Relaxed structures: Pbcn Mo2C(010) on P42/mnm TiO2(101)

1 cell of Mo2C(010) on 1 of TiO2(101), with [100] along [010]; the film is strained by +4.8% and −2.8% in the plane and −0.6% along its normal. The learned potential PET-MAD placed the film on the substrate, for up to three pairs of terminations. DFT then relaxed up to 6 Å on each side of the interface, with the rest of the substrate held and the rest of the film rigid, and the same atoms of each slab alone.

The strained slab of Pbcn Mo2C(010) alone (8 C and 16 Mo atoms), relaxed in r2SCAN+rVV10:
24
Lattice="4.5875 0 0 0 5.4581 0 0 0 24" pbc="T T F"
C 1.383 3.558 6.706
Mo 0.165 1.947 6.982
Mo 2.601 5.17 6.983
C 1.383 0.829 8.147
Mo 2.626 2.618 8.174
Mo 0.14 4.499 8.174
C 3.677 3.558 9.743
Mo 0.313 1.713 9.788
Mo 2.452 5.405 9.788
C 3.677 0.83 11.233
Mo 2.502 2.623 11.208
Mo 0.263 4.495 11.207
C 1.382 3.559 12.747
Mo 0.209 1.778 12.783
Mo 2.558 5.34 12.783
C 1.382 0.828 14.217
Mo 2.56 2.654 14.217
Mo 0.204 4.458 14.218
Mo 0.328 1.778 15.79
C 3.673 3.556 15.821
Mo 2.433 5.338 15.79
Mo 2.473 2.429 17.002
Mo 0.287 4.683 17.002
C 3.679 0.829 17.306

The interface (8 C, 16 Mo, 32 O and 16 Ti atoms), relaxed in r2SCAN+rVV10:
72
Lattice="4.5875 0 0 0 5.4581 0 0 0 44.8" pbc="T T F"
O 0.961 1.795 6.956
O 1.33 4.523 6.957
Ti 0.228 0.342 7.761
Ti 2.066 3.07 7.761
O 3.197 1.435 8.4
O 3.683 4.165 8.402
O 0.923 0.213 9.433
O 1.37 2.943 9.433
Ti 2.401 1.361 10.113
Ti 4.48 4.089 10.111
O 3.674 2.569 10.902
O 3.206 5.298 10.902
O 1.404 1.347 11.871
O 0.891 4.076 11.872
Ti 0 2.554 12.639
Ti 2.294 5.283 12.639
O 3.689 0.998 13.395
O 3.192 3.727 13.395
O 0.898 2.507 14.368
O 1.396 5.237 14.368
Ti 0 0.952 15.124
Ti 2.294 3.681 15.124
O 3.192 2.125 15.881
O 3.689 4.854 15.881
O 0.898 0.905 16.854
O 1.396 3.634 16.854
Ti 2.294 2.078 17.61
Ti 0 4.807 17.61
O 3.192 0.522 18.366
O 3.689 3.251 18.366
O 1.396 2.032 19.34
O 0.898 4.761 19.34
Ti 2.294 0.476 20.096
Ti 0 3.205 20.096
O 3.206 4.367 20.84
O 3.704 1.655 20.857
O 1.423 0.441 21.815
O 0.932 3.161 21.81
Ti 0.08 1.604 22.524
Ti 2.394 4.192 22.605
O 3.727 0.032 23.276
O 3.259 2.775 23.385
O 0.954 1.554 24.316
O 1.408 4.248 24.297
Ti 0.083 5.431 24.87
Ti 2.259 2.672 25.309
O 3.33 1.194 25.69
O 3.552 4.123 25.937
C 1.369 2.161 27.227
Mo 2.428 0.322 27.264
Mo 0.368 3.962 27.439
Mo 0.302 1.191 28.817
C 3.639 4.881 28.772
Mo 2.506 3.072 28.902
Mo 2.511 0.367 30.251
C 3.71 2.13 30.312
Mo 0.296 3.922 30.273
Mo 0.238 1.193 31.818
Mo 2.57 3.067 31.83
C 1.409 4.862 31.818
Mo 2.571 0.349 33.292
C 1.402 2.133 33.303
Mo 0.236 3.92 33.292
Mo 0.275 1.186 34.827
Mo 2.527 3.077 34.829
C 3.695 4.86 34.799
Mo 2.536 0.354 36.289
C 3.695 2.129 36.345
Mo 0.27 3.903 36.284
Mo 0.458 1.171 37.647
Mo 2.336 3.086 37.646
C 1.4 4.859 37.867

The strained slab of Pbcn Mo2C(010) alone (8 C and 16 Mo atoms), relaxed in r2SCAN+rVV10:
24
Lattice="4.5875 0 0 0 5.4581 0 0 0 24" pbc="T T F"
C 1.423 2.115 6.682
Mo 2.297 0.292 6.823
Mo 0.551 3.937 6.823
C 3.717 4.844 8.135
Mo 0.341 1.12 8.309
Mo 2.506 3.11 8.31
Mo 2.534 0.335 9.704
C 3.717 2.115 9.725
Mo 0.312 3.894 9.704
Mo 0.255 1.183 11.258
Mo 2.591 3.045 11.258
C 1.424 4.843 11.256
Mo 2.591 0.33 12.731
C 1.423 2.114 12.741
Mo 0.256 3.901 12.731
C 3.716 4.841 14.237
Mo 0.296 1.167 14.265
Mo 2.547 3.058 14.268
Mo 2.556 0.335 15.727
Mo 0.291 3.884 15.723
C 3.716 2.11 15.783
Mo 0.478 1.153 17.086
Mo 2.357 3.067 17.085
C 1.421 4.841 17.306
